Relaxed surfaces of CoMnAs (F-43m)

Miller indices refer to the conventional cell with roughly a = 5.5 Å. A slab's termination, or an adsorbate's site, needn't be the most stable one. Unless it was free, the lattice is the bulk crystal's, which may come from another functional.

A (111) slab (4 As, 4 Co and 4 Mn atoms, net moment 13.3 μB), relaxed in r2SCAN with the first 6 atoms held:
12
Lattice="3.9175 0 0 -1.9588 3.3927 0 0 0 25.4752" pbc="T T F"
Mn 0 2.262 10.339
Co 1.959 1.131 11.138
As 0 0 11.938
Mn 1.959 1.131 13.537
Co 0 0 14.337
As 0 2.262 15.137
Mn 0 0 7.138
Co 0 2.262 8.007
As 1.959 1.131 8.679
Mn 0 0 16.759
Co 0 2.262 17.52
As 1.959 1.131 18.115

A (110) slab (6 As, 6 Co and 6 Mn atoms, net moment 18.2 μB), relaxed in r2SCAN:
18
Lattice="3.9175 0 0 0 5.5402 0 0 0 24.0738" pbc="T T F"
Mn 0 0.092 7.058
As 0 2.757 7.094
Co 1.959 4.085 7.203
As 1.959 0.012 9.071
Co 0 1.388 9.131
Mn 1.959 2.76 9.09
As 0 2.77 11.071
Co 1.959 4.149 11.055
Mn 0 5.532 11.055
As 1.959 0 13.002
Co 0 1.379 13.019
Mn 1.959 2.762 13.019
Co 1.959 4.158 14.942
As 0 2.782 15.003
Mn 0 5.53 14.984
Co 0 1.315 16.87
Mn 1.959 2.862 17.016
As 1.959 5.527 16.98

A (331) slab (9 As, 9 Co and 9 Mn atoms, net moment 28.4 μB), relaxed in r2SCAN with the first 9 atoms held:
27
Lattice="3.9175 0 0 1.9588 8.538 0 0 0 25.0835" pbc="T T F"
Mn 3.918 0.899 10.953
Co 3.918 8.089 11.271
As 1.959 6.741 11.589
Mn 1.959 4.044 12.224
Co 3.918 2.696 12.542
As 1.959 1.348 12.86
Mn 3.918 7.19 13.495
Co 1.959 5.842 13.813
As 3.918 4.494 14.131
Mn 0 0 7.192
Co 3.917 7.176 7.55
As 1.959 5.816 7.738
Mn 1.959 3.222 8.242
Co 3.917 1.786 8.765
As 1.959 0.523 9.007
Mn 3.918 6.289 9.678
Co 1.959 4.945 10.016
As 3.917 3.595 10.281
Mn 3.918 1.831 14.809
Co 1.959 0.464 15.038
As 1.959 7.662 15.407
Mn 1.959 4.916 16.045
Co 3.918 3.607 16.412
As 1.959 2.225 16.703
Mn 3.918 8.215 17.342
Co 1.959 6.678 17.535
As 3.918 5.582 17.843

A (211) slab (10 As, 10 Co and 10 Mn atoms, net moment 35.1 μB), relaxed in r2SCAN with the first 9 atoms held:
30
Lattice="3.9175 0 0 0 9.5959 0 0 0 25.5889" pbc="T T F"
As 0 1.599 11.664
Mn 0 6.397 11.664
Co 0 8.796 11.664
Mn 1.959 3.199 12.794
Co 1.959 5.598 12.794
As 1.959 7.997 12.794
Mn 0 0 13.925
Co 0 2.399 13.925
As 0 4.798 13.925
Mn 0 0.365 7.501
As 1.959 1.686 8.27
Mn 1.959 6.368 8.306
Co 1.959 8.849 8.415
Mn 0 3.174 9.203
As 0 7.959 9.33
Co 0 5.616 9.473
As 1.959 4.768 10.488
Mn 1.959 0.027 10.553
Co 1.959 2.414 10.557
Co 1.959 8.8 15.003
As 1.959 1.601 15.057
Mn 1.959 6.401 15.076
Mn 0 3.191 16.221
Co 0 5.573 16.203
As 0 7.967 16.163
As 1.959 4.728 17.154
Co 1.959 2.395 17.312
Mn 1.959 9.558 17.33
As 0 1.472 18.251
Co 0 8.741 18.378
